Relaxed surfaces of Ca2MgCu2 (C2/c)

Miller indices refer to the conventional cell with roughly a = 10.3 Å, b = 5.8 Å, c = 8.0 Å, beta = 103.9°. A slab's termination, or an adsorbate's site, needn't be the most stable one. Unless it was free, the lattice is the bulk crystal's, which may come from another functional.

A (100) slab (24 Ca, 24 Cu and 12 Mg atoms), relaxed in r2SCAN:
60
Lattice="7.9135 0 0 0 11.6269 0 0 0 30.0804" pbc="T T F"
Mg 5.994 2.256 7.604
Mg 2.036 3.487 7.6
Ca 7.107 5.162 8.941
Ca 3.133 6.635 8.926
Ca 7.1 10.749 8.94
Ca 3.159 0.602 8.956
Cu 0.328 2.047 8.982
Cu 4.284 3.699 8.976
Cu 4.346 9.473 9.321
Cu 0.399 7.904 9.355
Cu 0.884 0.8 10.948
Cu 4.833 4.965 10.928
Ca 5.957 2.093 10.983
Ca 1.998 3.665 10.97
Ca 5.989 7.913 11.134
Cu 0.94 6.564 11.223
Ca 2.039 9.495 11.151
Cu 4.899 10.819 11.181
Mg 3.132 0.693 12.539
Mg 7.057 5.076 12.503
Mg 3.267 6.499 12.506
Mg 7.213 10.923 12.546
Cu 1.502 4.975 13.875
Cu 5.494 0.871 13.996
Ca 0.397 2.089 13.999
Ca 4.334 3.694 13.987
Cu 5.503 6.692 14.019
Ca 0.413 7.892 14.063
Ca 4.397 9.563 14.07
Cu 1.571 10.705 14.12
Cu 2.05 3.829 15.961
Ca 7.137 4.971 16.01
Ca 3.208 6.642 16.018
Ca 3.224 0.818 16.081
Cu 6.04 2.036 16.084
Cu 6.031 7.842 16.062
Ca 7.201 10.839 16.093
Cu 2.119 9.558 16.205
Mg 0.489 2.214 17.541
Mg 4.321 3.611 17.534
Mg 0.354 8.035 17.574
Mg 4.477 9.458 17.578
Cu 6.636 3.714 18.9
Ca 1.581 5.039 18.929
Ca 5.546 6.621 18.946
Cu 2.68 7.97 18.857
Ca 5.577 0.814 19.097
Cu 2.736 2.107 19.133
Ca 1.623 10.868 19.11
Cu 6.702 9.568 19.153
Cu 3.222 6.629 20.725
Cu 7.188 5.061 20.759
Cu 3.293 0.86 21.098
Ca 0.462 2.305 21.124
Ca 4.434 3.785 21.14
Ca 4.427 9.372 21.14
Cu 7.25 10.834 21.104
Ca 0.488 7.899 21.154
Mg 5.54 0.65 22.476
Mg 1.585 11.047 22.48

A (20-1) slab (12 Ca, 12 Cu and 6 Mg atoms), relaxed in r2SCAN:
30
Lattice="5.8134 0 0 2.9067 8.3774 0 0 0 27.8292" pbc="T T F"
Ca 5.285 5.651 7.611
Mg 0.652 0.277 7.852
Cu 5.332 2.543 8.38
Ca 2.308 3.464 8.427
Cu 2.344 6.399 8.398
Ca 3.707 0.409 9.782
Cu 6.771 5.805 10.235
Cu 0.813 1.511 10.312
Mg 5.081 3.776 10.525
Ca 3.76 6.802 10.891
Ca 2.102 3.725 12.25
Cu 2.004 0.722 12.352
Mg 6.505 6.869 12.806
Cu 4.951 4.648 12.989
Ca 5.011 1.535 13.117
Ca 3.709 6.843 14.712
Cu 3.77 3.73 14.84
Mg 2.215 1.509 15.024
Cu 6.716 7.656 15.477
Ca 6.618 4.652 15.579
Ca 4.96 1.575 16.938
Mg 3.639 4.602 17.304
Cu 7.908 6.866 17.518
Cu 1.949 2.573 17.594
Ca 5.013 7.968 18.048
Cu 6.377 1.979 19.431
Ca 6.413 4.913 19.402
Cu 3.388 5.834 19.449
Mg 8.068 8.1 19.978
Ca 3.435 2.727 20.218

A (010) slab (16 Ca, 16 Cu and 8 Mg atoms), relaxed in r2SCAN:
40
Lattice="7.9135 0 0 2.4138 10.0402 0 0 0 25.2192" pbc="T T F"
Mg 1.978 0 7.593
Ca 2.033 3.584 7.692
Ca 4.337 6.456 7.692
Cu 4.133 1.502 7.966
Cu 2.238 8.538 7.966
Ca 7.028 1.499 8.867
Cu 4.807 3.624 8.88
Mg 7.142 5.02 8.931
Cu 1.564 6.417 8.88
Ca 7.256 8.541 8.867
Cu 0.859 3.529 10.495
Mg 3.185 5.02 10.471
Cu 5.511 6.512 10.495
Ca 3.152 1.485 10.571
Ca 3.219 8.555 10.571
Cu 8.234 1.5 11.711
Cu 6.05 8.541 11.711
Ca 5.964 3.541 11.79
Ca 8.32 6.5 11.79
Mg 5.935 0 11.883
Mg 1.978 0 13.336
Ca 2.008 3.541 13.429
Ca 4.363 6.5 13.429
Cu 4.277 1.5 13.508
Cu 2.093 8.541 13.508
Ca 7.108 1.485 14.648
Ca 7.176 8.555 14.648
Cu 4.816 3.529 14.724
Mg 7.142 5.02 14.748
Cu 9.468 6.512 14.724
Cu 8.763 3.624 16.339
Mg 3.185 5.02 16.289
Cu 5.521 6.417 16.339
Ca 3.071 1.499 16.353
Ca 3.299 8.541 16.353
Cu 8.09 1.502 17.254
Cu 6.194 8.538 17.254
Ca 5.99 3.584 17.527
Ca 8.294 6.456 17.527
Mg 5.935 0 17.626

A (201) slab (12 Ca, 12 Cu and 6 Mg atoms), relaxed in r2SCAN:
30
Lattice="5.8134 0 0 -2.9067 10.4108 0 0 0 26.0262" pbc="T T F"
Ca 0.739 3.292 7.63
Mg 3.639 5.441 8.096
Cu 3.611 2.934 8.559
Cu -2.151 8.008 8.707
Ca 0.754 6.983 8.978
Ca 4.875 0.078 9.397
Cu 2.079 4.398 10.097
Cu -0.918 9.451 10.11
Mg 2.095 1.669 10.24
Ca -0.777 3.499 10.93
Ca 3.686 6.919 11.325
Cu 0.919 5.875 11.763
Mg 0.68 8.617 12.073
Cu 3.758 0.989 12.252
Ca -2.136 10.39 12.837
Ca 2.136 3.499 13.189
Cu 4.962 2.489 13.774
Mg -0.68 5.272 13.954
Cu -0.919 8.014 14.263
Ca 2.127 6.97 14.701
Ca 0.777 10.389 15.096
Mg 0.812 1.809 15.787
Cu 0.918 4.438 15.916
Cu -2.079 9.491 15.929
Ca 3.845 3.4 16.63
Ca -0.754 6.905 17.048
Cu 2.151 5.881 17.32
Cu 5.109 0.544 17.468
Mg 2.174 8.448 17.93
Ca 2.167 0.186 18.396

A (111) slab (12 Ca, 12 Cu and 6 Mg atoms), relaxed in r2SCAN:
30
Lattice="5.9251 0 0 1.24 9.7408 0 0 0 26.5041" pbc="T T F"
Ca 5.063 0.21 7.66
Ca 3.524 7.254 7.994
Cu 2.122 0.511 8.528
Mg 0.85 2.979 8.723
Cu 4.84 4.796 9.391
Cu 2.446 4.922 9.495
Mg 6.498 6.872 9.681
Cu 4.849 9.034 10.009
Ca 3.652 2.335 10.58
Ca 0.688 0.048 10.973
Ca 3.647 6.56 11.566
Ca 0.7 4.268 11.896
Cu 6.638 7.279 12.432
Mg 4.993 9.484 12.723
Cu 1.939 1.74 13.243
Cu 5.447 1.788 13.261
Mg 3.633 3.785 13.781
Cu 1.989 5.99 14.072
Ca 2.001 9.001 14.608
Ca 4.98 6.708 14.938
Ca 0.774 3.48 15.531
Ca 3.734 1.193 15.924
Cu 3.777 4.235 16.495
Mg 2.128 6.396 16.823
Cu 6.181 8.346 17.01
Cu 3.786 8.473 17.113
Mg 0.612 0.549 17.781
Cu 5.265 3.017 17.976
Ca 5.102 6.014 18.51
Ca 2.323 3.318 18.844

A (11-3) slab (20 Ca, 20 Cu and 10 Mg atoms), relaxed in r2SCAN:
50
Lattice="5.9251 0 0 1.6826 16.2298 0 0 0 25.6443" pbc="T T F"
Ca 6.868 10.6 7.682
Cu 2.489 8.05 7.798
Mg 3.982 12.444 7.807
Ca 6.924 14.56 7.888
Ca 5.358 3.287 8.146
Cu 1.185 0.783 8.225
Cu 3.571 0.828 8.273
Mg 2.416 5.404 8.306
Ca 5.401 7.213 8.346
Cu 3.848 9.881 8.544
Cu 5.723 12.52 9.826
Ca 4.006 15.063 10.142
Mg 5.371 0.647 10.21
Ca 2.371 2.603 10.283
Cu 0.679 5.217 10.344
Cu 4.211 5.215 10.292
Ca 2.498 7.963 10.588
Mg 5.47 9.911 10.704
Ca 2.596 11.684 10.789
Cu 6.946 14.279 10.957
Cu 1.076 0.703 12.351
Ca 5.372 3.323 12.427
Mg 2.501 5.124 12.448
Ca 5.449 7.042 12.641
Cu 1.347 9.718 12.792
Cu 3.781 9.735 12.852
Ca 5.604 12.411 13.003
Mg 2.626 14.329 13.196
Ca 5.681 16.13 13.217
Cu 2.369 2.52 13.293
Cu 4.107 5.174 14.687
Ca 2.532 7.769 14.855
Mg 5.583 9.542 14.94
Ca 2.63 11.49 15.056
Cu 4.449 14.236 15.3
Ca 1.074 0.62 15.361
Mg 4 2.577 15.434
Cu 6.842 14.239 15.353
Ca 1.121 4.39 15.502
Cu 5.33 6.933 15.818
Cu 1.279 9.572 17.1
Ca 5.652 12.24 17.298
Mg 2.711 14.049 17.338
Cu 2.26 2.441 17.419
Cu 5.799 2.396 17.371
Ca 5.695 16.166 17.498
Ca 4.129 4.893 17.756
Mg 1.146 7.009 17.837
Cu 2.639 11.403 17.847
Ca 4.185 8.853 17.962

A (221) slab (20 Ca, 20 Cu and 10 Mg atoms), relaxed in r2SCAN:
50
Lattice="5.9251 0 0 -0.372 16.8569 0 0 0 25.3031" pbc="T T F"
Ca 4.745 16.568 7.625
Mg 0.667 6.572 7.896
Ca 4.98 11.967 7.873
Mg 0.86 2.685 7.991
Cu 4.899 4.555 8.245
Cu 2.523 4.689 8.254
Cu 2.151 0.363 8.431
Cu 5.3 8.856 8.371
Ca 2.073 9.892 8.571
Ca 1.938 14.244 8.552
Ca 3.668 6.86 9.785
Ca 3.671 2.546 9.974
Cu 3.24 16.389 10.168
Cu 3.187 12.11 10.345
Cu 0.69 7.861 10.356
Cu 0.788 12.165 10.355
Mg 4.894 14.253 10.368
Mg 4.981 10.103 10.523
Ca 0.717 4.739 10.682
Ca 0.686 0.473 10.92
Ca 2.002 14.322 12.216
Cu 1.969 6.97 12.301
Ca 2.01 9.978 12.256
Cu 1.946 2.635 12.643
Mg 3.638 4.768 12.614
Mg 3.748 0.559 12.689
Cu 5.44 2.691 12.66
Ca 5.005 12.205 13.047
Cu 5.045 15.214 13.002
Ca 5.013 7.862 13.087
Ca 0.775 4.854 14.383
Ca 0.744 0.587 14.621
Mg 2.034 12.081 14.78
Mg 2.12 7.931 14.935
Cu 0.301 10.018 14.948
Cu 0.399 14.322 14.948
Cu 3.827 10.074 14.958
Cu 3.774 5.795 15.135
Ca 3.716 2.781 15.329
Ca 3.346 15.324 15.518
Ca 4.941 12.291 16.732
Ca 5.076 7.94 16.751
Cu 5.235 4.964 16.872
Cu 1.714 13.328 16.932
Cu 4.863 0.638 17.049
Cu 2.487 0.771 17.058
Mg 0.601 2.642 17.312
Ca 2.035 10.216 17.43
Mg 0.423 15.612 17.408
Ca 2.269 5.616 17.678

A (31-1) slab (16 Ca, 16 Cu and 8 Mg atoms), relaxed in r2SCAN:
40
Lattice="8.8673 0 0 4.0796 8.9318 0 0 0 26.1631" pbc="T T F"
Cu 4.458 6.37 7.67
Ca 7.235 7.057 8.281
Mg 8.298 3.606 8.446
Ca 0.223 0.298 8.491
Cu 1.943 2.779 8.482
Ca 4.833 3.553 8.747
Mg 5.684 0.28 9.108
Ca 10.782 5.836 9.147
Cu 3.148 0.969 9.455
Cu 4.776 6.441 9.972
Cu 7.222 2.059 10.344
Cu 8.864 7.448 10.915
Ca 1.285 2.737 11.22
Mg 6.273 8.212 11.295
Ca 7.141 4.958 11.419
Ca 11.766 8.233 11.786
Mg 3.782 4.962 11.99
Ca 4.708 1.558 12.086
Cu 10.021 5.74 12.209
Cu 7.599 2.188 12.753
Cu 5.348 6.743 13.41
Cu 2.926 3.192 13.954
Ca 8.239 7.374 14.077
Mg 9.165 3.97 14.173
Ca 1.181 0.699 14.377
Ca 5.806 3.974 14.744
Mg 6.674 0.719 14.868
Ca 11.662 6.195 14.944
Cu 4.083 1.484 15.248
Cu 5.724 6.873 15.82
Cu 8.171 2.491 16.191
Cu 9.799 7.962 16.708
Ca 2.165 3.095 17.016
Mg 7.263 8.652 17.055
Ca 8.113 5.379 17.416
Mg 4.649 5.326 17.717
Cu 11.004 6.153 17.681
Ca 12.724 8.634 17.672
Ca 5.712 1.875 17.882
Cu 8.489 2.562 18.493
